Relaxed structures: Pm-3m SrTiO3(100) on I4/mmm PbF4(001)

5 cells of SrTiO3(100) on 4 of PbF4(001), with [02-1] along [100]; the film is strained by −1.9% and −1.9% in the plane and +1.4% along its normal. The learned potential PET-MAD placed the film on the substrate, for up to three pairs of terminations. DFT then relaxed up to 6 Å on each side of the interface, with the rest of the substrate held and the rest of the film rigid, and the same atoms of each slab alone.

The interface (80 F, 75 O, 20 Pb, 25 Sr and 25 Ti atoms), relaxed in r2SCAN+rVV10:
225
Lattice="8.5613 0 0 0 8.5613 0 0 0 53.76" pbc="T T F"
F 4.27 0.003 7.253
F 8.551 0.003 7.253
F 4.27 4.284 7.253
F 8.551 4.284 7.253
Pb 4.277 0.001 9.209
Pb 8.557 0.001 9.209
F 4.274 2.141 9.168
F 8.554 2.141 9.168
F 2.136 4.276 9.168
Pb 4.277 4.282 9.209
F 6.417 4.276 9.168
Pb 8.557 4.282 9.209
F 4.274 6.421 9.168
F 8.554 6.421 9.168
F 2.136 8.557 9.168
F 6.417 8.557 9.168
F 0.001 0.005 11.179
F 4.282 0.005 11.179
F 2.142 2.143 11.231
F 6.422 2.143 11.231
F 0.001 4.285 11.179
F 4.282 4.285 11.179
F 2.142 6.423 11.231
F 6.422 6.423 11.231
F 2.14 0 13.204
F 6.421 0 13.204
F 0 2.14 13.204
Pb 2.14 2.14 13.204
F 4.281 2.14 13.204
Pb 6.421 2.14 13.204
F 2.14 4.281 13.204
F 6.421 4.281 13.204
F 0 6.421 13.204
Pb 2.14 6.421 13.204
F 4.281 6.421 13.204
Pb 6.421 6.421 13.204
F 0 0 15.068
F 4.281 0 15.068
F 0 4.281 15.068
F 4.281 4.281 15.068
F 2.14 2.14 15.185
F 6.421 2.14 15.185
F 2.14 6.421 15.185
F 6.421 6.421 15.185
Pb 0 0 17.049
F 2.14 0 17.049
Pb 4.281 0 17.049
F 6.421 0 17.049
F 0 2.14 17.049
F 4.281 2.14 17.049
Pb 0 4.281 17.049
F 2.14 4.281 17.049
Pb 4.281 4.281 17.049
F 6.421 4.281 17.049
F 0 6.421 17.049
F 4.281 6.421 17.049
F 2.14 2.14 18.913
F 6.421 2.14 18.913
F 2.14 6.421 18.913
F 6.421 6.421 18.913
F 0 0 19.03
F 4.281 0 19.03
F 0 4.281 19.03
F 4.281 4.281 19.03
F 2.14 0 20.895
F 6.421 0 20.895
F 0 2.14 20.895
Pb 2.14 2.14 20.895
F 4.281 2.14 20.895
Pb 6.421 2.14 20.895
F 2.14 4.281 20.895
F 6.421 4.281 20.895
F 0 6.421 20.895
Pb 2.14 6.421 20.895
F 4.281 6.421 20.895
Pb 6.421 6.421 20.895
F 4.266 8.547 22.466
F 0.067 4.346 22.571
F 4.242 4.077 22.819
F 6.374 2.073 22.893
F 2.027 2.273 22.877
F 2.022 6.303 22.88
F 6.408 6.433 22.892
F 8.381 8.49 22.856
F 2.456 0.167 24.414
Pb 4.822 0.121 24.505
F 6.62 4.308 24.54
Pb 0.214 4.361 24.538
Pb 0.459 0.087 24.736
F 0.037 2.226 24.703
F 4.165 6.415 24.679
Pb 4.476 4.396 24.772
F 0.412 6.454 25.054
F 2.279 4.242 25.172
F 4.483 2.503 25.627
F 7.235 8.412 25.805
F 8.396 4.226 26.54
F 1.03 0.589 26.666
F 5.147 4.941 26.678
F 3.841 8.268 26.739
Sr 2.838 1.354 28.226
Sr 6.206 3.327 28.366
Sr 4.425 6.652 28.402
Sr 7.895 8.381 28.404
O 3.417 3.931 28.53
O 5.516 0.859 28.56
O 0.053 2.366 28.583
Sr 1.001 4.892 28.588
O 7.091 5.896 28.55
O 1.762 7.296 28.56
Ti 3.568 4.031 30.35
O 3.589 8.367 30.324
Ti 5.323 0.682 30.362
Ti 0.156 2.343 30.398
O 5.284 4.907 30.381
Ti 6.999 5.807 30.379
Ti 1.873 7.479 30.364
O 1.021 0.633 30.466
O 7.832 4.077 30.509
O 2.753 5.773 30.54
O 6.117 7.502 30.51
O 4.428 2.357 30.577
O 1.828 3.242 30.598
O 0.154 6.628 30.622
O 7.026 1.489 30.677
Sr 2.724 1.498 32.418
Sr 6.141 3.227 32.429
Sr 1.01 4.926 32.443
Sr 4.428 6.634 32.414
Sr 7.859 8.341 32.441
O 5.245 0.616 32.51
O 0.167 2.355 32.523
O 3.6 4.081 32.511
O 6.952 5.772 32.504
O 1.911 7.522 32.499
O 1.006 0.645 34.429
Ti 5.287 0.645 34.429
O 6.999 1.501 34.429
Ti 0.15 2.357 34.429
O 4.431 2.357 34.429
O 1.862 3.213 34.429
Ti 3.575 4.069 34.429
O 7.855 4.069 34.429
O 5.287 4.925 34.429
O 2.719 5.781 34.429
Ti 6.999 5.781 34.429
O 0.15 6.638 34.429
Ti 1.862 7.494 34.429
O 6.143 7.494 34.429
O 3.575 8.35 34.429
O 5.287 0.645 36.407
Sr 2.719 1.501 36.407
O 0.15 2.357 36.407
Sr 6.143 3.213 36.407
O 3.575 4.069 36.407
Sr 1.006 4.925 36.407
O 6.999 5.781 36.407
Sr 4.431 6.638 36.407
O 1.862 7.494 36.407
Sr 7.855 8.35 36.407
O 1.006 0.645 38.386
Ti 5.287 0.645 38.386
O 6.999 1.501 38.386
Ti 0.15 2.357 38.386
O 4.431 2.357 38.386
O 1.862 3.213 38.386
Ti 3.575 4.069 38.386
O 7.855 4.069 38.386
O 5.287 4.925 38.386
O 2.719 5.781 38.386
Ti 6.999 5.781 38.386
O 0.15 6.638 38.386
Ti 1.862 7.494 38.386
O 6.143 7.494 38.386
O 3.575 8.35 38.386
O 5.287 0.645 40.364
Sr 2.719 1.501 40.364
O 0.15 2.357 40.364
Sr 6.143 3.213 40.364
O 3.575 4.069 40.364
Sr 1.006 4.925 40.364
O 6.999 5.781 40.364
Sr 4.431 6.638 40.364
O 1.862 7.494 40.364
Sr 7.855 8.35 40.364
O 1.012 0.644 42.328
Ti 5.279 0.645 42.308
O 7.004 1.498 42.329
Ti 0.142 2.357 42.308
O 4.436 2.357 42.328
O 1.867 3.21 42.329
Ti 3.567 4.069 42.308
O 7.861 4.069 42.328
O 5.292 4.923 42.329
O 2.724 5.781 42.328
Ti 6.992 5.781 42.308
O 0.155 6.635 42.329
Ti 1.855 7.494 42.308
O 6.148 7.494 42.328
O 3.579 8.347 42.329
O 5.288 0.643 44.298
O 0.152 2.356 44.298
O 3.576 4.068 44.298
O 7.001 5.78 44.298
O 1.864 7.493 44.298
Sr 2.719 1.501 44.391
Sr 6.144 3.213 44.391
Sr 1.007 4.925 44.391
Sr 4.431 6.637 44.391
Sr 7.856 8.35 44.391
Ti 5.288 0.643 46.155
Ti 0.151 2.355 46.155
Ti 3.576 4.068 46.155
Ti 7 5.78 46.155
Ti 1.864 7.492 46.155
O 1.009 0.644 46.261
O 7.002 1.501 46.261
O 4.433 2.356 46.261
O 1.865 3.213 46.261
O 7.858 4.068 46.261
O 5.29 4.925 46.261
O 2.721 5.781 46.261
O 0.153 6.638 46.261
O 6.146 7.493 46.261
O 3.578 8.35 46.261

The strained slab of Pm-3m SrTiO3(100) alone (75 O, 25 Sr and 25 Ti atoms), relaxed in r2SCAN+rVV10:
125
Lattice="8.5613 0 0 0 8.5613 0 0 0 32" pbc="T T F"
O 5.076 0.495 7.121
O 8.501 2.208 7.121
O 3.364 3.92 7.121
O 6.788 5.632 7.121
O 1.652 7.344 7.121
Sr 2.508 1.354 7.306
Sr 5.933 3.066 7.306
Sr 0.796 4.778 7.306
Sr 4.22 6.49 7.306
Sr 7.645 8.203 7.306
O 0.795 0.495 9.095
Ti 5.076 0.497 9.054
O 6.789 1.351 9.095
O 4.22 2.208 9.095
Ti 8.5 2.209 9.054
O 1.652 3.063 9.095
Ti 3.364 3.921 9.054
O 7.644 3.92 9.095
O 5.076 4.776 9.095
O 2.507 5.632 9.095
Ti 6.788 5.634 9.054
O 8.501 6.488 9.095
Ti 1.651 7.346 9.054
O 5.932 7.345 9.095
O 3.364 8.2 9.095
O 5.076 0.496 11.076
Sr 2.509 1.353 11.113
O 8.501 2.208 11.076
Sr 5.934 3.065 11.113
O 3.364 3.92 11.076
Sr 0.797 4.778 11.113
O 6.788 5.633 11.076
Sr 4.221 6.49 11.113
O 1.651 7.345 11.076
Sr 7.646 8.202 11.113
O 0.795 0.496 13.041
Ti 5.076 0.496 13.041
O 6.788 1.353 13.041
O 4.22 2.209 13.041
Ti 8.501 2.209 13.041
O 1.652 3.065 13.041
Ti 3.364 3.921 13.041
O 7.644 3.921 13.041
O 5.076 4.777 13.041
O 2.508 5.633 13.041
Ti 6.788 5.633 13.041
O 8.501 6.489 13.041
Ti 1.652 7.346 13.041
O 5.932 7.346 13.041
O 3.364 8.202 13.041
O 5.076 0.496 15.02
Sr 2.508 1.353 15.02
O 8.501 2.209 15.02
Sr 5.932 3.065 15.02
O 3.364 3.921 15.02
Sr 0.795 4.777 15.02
O 6.788 5.633 15.02
Sr 4.22 6.489 15.02
O 1.652 7.346 15.02
Sr 7.644 8.202 15.02
O 0.795 0.496 16.998
Ti 5.076 0.496 16.998
O 6.788 1.353 16.998
O 4.22 2.209 16.998
Ti 8.501 2.209 16.998
O 1.652 3.065 16.998
Ti 3.364 3.921 16.998
O 7.644 3.921 16.998
O 5.076 4.777 16.998
O 2.508 5.633 16.998
Ti 6.788 5.633 16.998
O 8.501 6.489 16.998
Ti 1.652 7.346 16.998
O 5.932 7.346 16.998
O 3.364 8.202 16.998
O 5.076 0.496 18.976
Sr 2.508 1.353 18.976
O 8.501 2.209 18.976
Sr 5.932 3.065 18.976
O 3.364 3.921 18.976
Sr 0.795 4.777 18.976
O 6.788 5.633 18.976
Sr 4.22 6.489 18.976
O 1.652 7.346 18.976
Sr 7.644 8.202 18.976
O 0.801 0.496 20.941
Ti 5.068 0.496 20.921
O 6.793 1.35 20.942
O 4.225 2.209 20.941
Ti 8.493 2.209 20.921
O 1.656 3.062 20.942
Ti 3.356 3.921 20.921
O 7.65 3.921 20.941
O 5.081 4.774 20.942
O 2.513 5.633 20.941
Ti 6.781 5.633 20.921
O 8.505 6.487 20.942
Ti 1.644 7.346 20.921
O 5.938 7.345 20.941
O 3.369 8.199 20.942
O 5.078 0.495 22.91
O 8.502 2.208 22.91
O 3.365 3.92 22.91
O 6.79 5.632 22.91
O 1.653 7.344 22.91
Sr 2.508 1.352 23.003
Sr 5.933 3.065 23.003
Sr 0.796 4.777 23.003
Sr 4.221 6.489 23.003
Sr 7.645 8.201 23.003
Ti 5.077 0.495 24.768
Ti 8.502 2.207 24.768
Ti 3.365 3.919 24.768
Ti 6.79 5.632 24.768
Ti 1.653 7.344 24.768
O 0.798 0.496 24.874
O 6.791 1.353 24.873
O 4.223 2.208 24.874
O 1.654 3.065 24.873
O 7.647 3.92 24.874
O 5.079 4.777 24.873
O 2.51 5.633 24.874
O 8.504 6.489 24.873
O 5.935 7.345 24.874
O 3.367 8.202 24.873

The interface (80 F, 75 O, 20 Pb, 25 Sr and 25 Ti atoms), relaxed in r2SCAN+rVV10:
225
Lattice="8.5613 0 0 0 8.5613 0 0 0 53.76" pbc="T T F"
F 4.27 0.003 7.156
F 8.551 0.003 7.156
F 4.27 4.284 7.156
F 8.551 4.284 7.156
Pb 4.277 0.001 9.111
Pb 8.557 0.001 9.111
F 4.274 2.141 9.07
F 8.554 2.141 9.07
F 2.136 4.276 9.07
Pb 4.277 4.282 9.111
F 6.417 4.276 9.07
Pb 8.557 4.282 9.111
F 4.274 6.421 9.07
F 8.554 6.421 9.07
F 2.136 8.557 9.07
F 6.417 8.557 9.07
F 0.001 0.005 11.082
F 4.282 0.005 11.082
F 2.142 2.143 11.133
F 6.422 2.143 11.133
F 0.001 4.285 11.082
F 4.282 4.285 11.082
F 2.142 6.423 11.133
F 6.422 6.423 11.133
F 2.14 0 13.106
F 6.421 0 13.106
F 0 2.14 13.106
Pb 2.14 2.14 13.106
F 4.281 2.14 13.106
Pb 6.421 2.14 13.106
F 2.14 4.281 13.106
F 6.421 4.281 13.106
F 0 6.421 13.106
Pb 2.14 6.421 13.106
F 4.281 6.421 13.106
Pb 6.421 6.421 13.106
F 0 0 14.97
F 4.281 0 14.97
F 0 4.281 14.97
F 4.281 4.281 14.97
F 2.14 2.14 15.087
F 6.421 2.14 15.087
F 2.14 6.421 15.087
F 6.421 6.421 15.087
Pb 0 0 16.951
F 2.14 0 16.951
Pb 4.281 0 16.951
F 6.421 0 16.951
F 0 2.14 16.951
F 4.281 2.14 16.951
Pb 0 4.281 16.951
F 2.14 4.281 16.951
Pb 4.281 4.281 16.951
F 6.421 4.281 16.951
F 0 6.421 16.951
F 4.281 6.421 16.951
F 2.14 2.14 18.816
F 6.421 2.14 18.816
F 2.14 6.421 18.816
F 6.421 6.421 18.816
F 0 0 18.933
F 4.281 0 18.933
F 0 4.281 18.933
F 4.281 4.281 18.933
F 2.14 0 20.797
F 6.421 0 20.797
F 0 2.14 20.797
Pb 2.14 2.14 20.797
F 4.281 2.14 20.797
Pb 6.421 2.14 20.797
F 2.14 4.281 20.797
F 6.421 4.281 20.797
F 0 6.421 20.797
Pb 2.14 6.421 20.797
F 4.281 6.421 20.797
Pb 6.421 6.421 20.797
F 4.167 4.415 22.438
F 8.548 4.536 22.686
F 2.051 2.039 22.764
F 6.556 2.052 22.753
F 2.179 6.429 22.806
F 6.463 6.462 22.774
F 0.118 8.463 22.779
F 4.435 7.607 23.992
F 4.338 2.284 24.153
Pb 3.995 5.1 24.394
F 0.017 2.353 24.638
F 6.285 4.464 24.591
Pb 0.191 0.259 24.723
Pb 8.32 4.517 24.669
F 1.763 4.302 24.938
F 2.31 0.264 25.025
F 6.651 0.506 25.054
F 8.463 6.706 25.058
Pb 4.48 0.63 25.267
F 0.346 0.637 26.716
F 4.051 2.094 26.714
F 7.839 4.217 26.677
F 2.339 6.15 26.713
F 5.056 7.805 26.706
Ti 2.26 5.954 28.509
O 6.524 5.927 28.645
Ti 3.956 2.506 28.743
O 5.682 3.374 28.683
O 3.106 4.204 28.682
Ti 7.414 4.231 28.702
Ti 0.524 0.778 28.775
O 2.232 1.64 28.766
O 8.226 2.49 28.788
O 0.571 5.087 28.824
O 1.394 7.636 28.832
Ti 5.643 7.644 28.77
O 7.355 8.47 28.756
O 4.824 0.79 28.911
O 3.951 6.751 28.89
Sr 1.4 3.389 30.648
O 7.354 4.244 30.646
Sr 4.8 5.072 30.647
O 0.508 0.785 30.679
Sr 6.529 1.659 30.679
O 3.952 2.567 30.663
O 2.262 5.89 30.737
Sr 8.268 6.765 30.656
O 5.726 7.578 30.685
Sr 3.088 8.471 30.681
O 4.818 0.788 32.62
O 2.252 1.644 32.64
O 8.245 2.509 32.643
Ti 2.254 5.923 32.592
Ti 0.535 0.787 32.668
Ti 3.96 2.513 32.66
O 5.679 3.348 32.655
O 3.113 4.206 32.696
Ti 7.391 4.222 32.655
O 0.526 5.065 32.663
O 6.53 5.922 32.681
O 3.971 6.793 32.669
O 1.386 7.646 32.66
Ti 5.674 7.632 32.66
O 7.385 8.505 32.674
O 0.54 0.791 34.623
Sr 6.533 1.647 34.623
O 3.965 2.503 34.623
Sr 1.396 3.36 34.623
O 7.389 4.216 34.623
Sr 4.821 5.072 34.623
O 2.252 5.928 34.623
Sr 8.245 6.784 34.623
O 5.677 7.64 34.623
Sr 3.108 8.496 34.623
Ti 0.54 0.791 36.601
O 4.821 0.791 36.601
O 2.252 1.647 36.601
Ti 3.965 2.503 36.601
O 8.245 2.503 36.601
O 5.677 3.36 36.601
O 3.108 4.216 36.601
Ti 7.389 4.216 36.601
O 0.54 5.072 36.601
Ti 2.252 5.928 36.601
O 6.533 5.928 36.601
O 3.965 6.784 36.601
O 1.396 7.64 36.601
Ti 5.677 7.64 36.601
O 7.389 8.496 36.601
O 0.54 0.791 38.58
Sr 6.533 1.647 38.58
O 3.965 2.503 38.58
Sr 1.396 3.36 38.58
O 7.389 4.216 38.58
Sr 4.821 5.072 38.58
O 2.252 5.928 38.58
Sr 8.245 6.784 38.58
O 5.677 7.64 38.58
Sr 3.108 8.496 38.58
Ti 0.54 0.791 40.558
O 4.821 0.791 40.558
O 2.252 1.647 40.558
Ti 3.965 2.503 40.558
O 8.245 2.503 40.558
O 5.677 3.36 40.558
O 3.108 4.216 40.558
Ti 7.389 4.216 40.558
O 0.54 5.072 40.558
Ti 2.252 5.928 40.558
O 6.533 5.928 40.558
O 3.965 6.784 40.558
O 1.396 7.64 40.558
Ti 5.677 7.64 40.558
O 7.389 8.496 40.558
O 0.539 0.79 42.517
Sr 6.537 1.648 42.483
O 3.964 2.502 42.517
Sr 1.4 3.361 42.483
O 7.388 4.214 42.517
Sr 4.825 5.073 42.483
O 2.251 5.927 42.517
Sr 8.25 6.785 42.483
O 5.676 7.639 42.517
Sr 3.113 8.498 42.483
Ti 0.544 0.792 44.544
O 4.818 0.788 44.504
O 2.252 1.645 44.503
Ti 3.969 2.505 44.544
O 8.243 2.5 44.504
O 5.676 3.357 44.503
O 3.106 4.212 44.504
Ti 7.393 4.217 44.544
O 0.54 5.07 44.503
Ti 2.256 5.929 44.544
O 6.53 5.925 44.504
O 3.964 6.782 44.503
O 1.393 7.637 44.504
Ti 5.681 7.641 44.544
O 7.389 8.494 44.503
Sr 6.538 1.65 46.291
Sr 1.401 3.362 46.291
Sr 4.825 5.074 46.291
Sr 8.25 6.787 46.291
Sr 3.113 8.499 46.291
O 0.538 0.789 46.474
O 3.963 2.501 46.474
O 7.388 4.213 46.474
O 2.251 5.925 46.474
O 5.675 7.638 46.474

The strained slab of Pm-3m SrTiO3(100) alone (75 O, 25 Sr and 25 Ti atoms), relaxed in r2SCAN+rVV10:
125
Lattice="8.5613 0 0 0 8.5613 0 0 0 32" pbc="T T F"
O 7.52 0.005 7.132
O 4.951 0.864 7.131
O 2.383 1.717 7.132
O 8.376 2.576 7.131
O 5.808 3.429 7.132
O 3.24 4.289 7.131
O 0.671 5.141 7.132
O 6.664 6.001 7.131
O 4.095 6.854 7.132
O 1.527 7.713 7.132
Ti 0.651 0.874 7.224
Ti 4.075 2.586 7.224
Ti 7.5 4.298 7.224
Ti 2.363 6.011 7.224
Ti 5.788 7.723 7.224
Sr 3.227 0.013 8.98
Sr 6.651 1.725 8.98
Sr 1.514 3.437 8.98
Sr 4.939 5.149 8.98
Sr 8.364 6.862 8.98
O 0.663 0.867 9.084
O 4.087 2.579 9.084
O 7.511 4.292 9.084
O 2.375 6.004 9.084
O 5.799 7.716 9.084
O 7.508 0.013 11.063
Ti 0.661 0.866 11.075
O 4.94 0.87 11.063
O 2.372 1.726 11.063
Ti 4.086 2.579 11.075
O 8.364 2.581 11.063
O 5.796 3.438 11.063
O 3.228 4.294 11.063
Ti 7.51 4.291 11.076
O 0.659 5.15 11.063
Ti 2.374 6.003 11.076
O 6.652 6.006 11.063
O 4.084 6.863 11.063
O 1.515 7.718 11.063
Ti 5.798 7.715 11.075
Sr 3.228 0.012 13.025
O 0.66 0.869 13.025
Sr 6.653 1.725 13.025
O 4.084 2.581 13.025
Sr 1.516 3.437 13.025
O 7.509 4.293 13.025
Sr 4.941 5.149 13.025
O 2.372 6.005 13.025
Sr 8.365 6.861 13.025
O 5.797 7.718 13.025
O 7.509 0.012 15.003
Ti 0.66 0.869 15.003
O 4.941 0.869 15.003
O 2.372 1.725 15.003
Ti 4.084 2.581 15.003
O 8.365 2.581 15.003
O 5.797 3.437 15.003
O 3.228 4.293 15.003
Ti 7.509 4.293 15.003
O 0.66 5.149 15.003
Ti 2.372 6.005 15.003
O 6.653 6.005 15.003
O 4.084 6.861 15.003
O 1.516 7.718 15.003
Ti 5.797 7.718 15.003
Sr 3.228 0.012 16.981
O 0.66 0.869 16.981
Sr 6.653 1.725 16.981
O 4.084 2.581 16.981
Sr 1.516 3.437 16.981
O 7.509 4.293 16.981
Sr 4.941 5.149 16.981
O 2.372 6.005 16.981
Sr 8.365 6.861 16.981
O 5.797 7.718 16.981
O 7.509 0.012 18.959
Ti 0.66 0.869 18.959
O 4.941 0.869 18.959
O 2.372 1.725 18.959
Ti 4.084 2.581 18.959
O 8.365 2.581 18.959
O 5.797 3.437 18.959
O 3.228 4.293 18.959
Ti 7.509 4.293 18.959
O 0.66 5.149 18.959
Ti 2.372 6.005 18.959
O 6.653 6.005 18.959
O 4.084 6.861 18.959
O 1.516 7.718 18.959
Ti 5.797 7.718 18.959
Sr 3.233 0.013 20.885
O 0.659 0.867 20.919
Sr 6.657 1.726 20.885
O 4.083 2.579 20.919
Sr 1.52 3.438 20.885
O 7.508 4.292 20.919
Sr 4.945 5.15 20.885
O 2.371 6.004 20.919
Sr 8.369 6.863 20.885
O 5.796 7.716 20.919
O 7.508 0.01 22.904
Ti 0.664 0.87 22.946
O 4.938 0.865 22.905
O 2.372 1.722 22.904
Ti 4.089 2.582 22.946
O 8.362 2.577 22.905
O 5.796 3.435 22.904
O 3.226 4.29 22.905
Ti 7.513 4.294 22.946
O 0.659 5.147 22.904
Ti 2.376 6.006 22.946
O 6.65 6.002 22.905
O 4.084 6.859 22.904
O 1.513 7.714 22.905
Ti 5.801 7.719 22.946
Sr 3.233 0.015 24.693
Sr 6.657 1.727 24.693
Sr 1.521 3.439 24.693
Sr 4.945 5.152 24.693
Sr 8.37 6.864 24.693
O 0.658 0.866 24.876
O 4.083 2.578 24.876
O 7.507 4.29 24.876
O 2.37 6.003 24.876
O 5.795 7.715 24.876
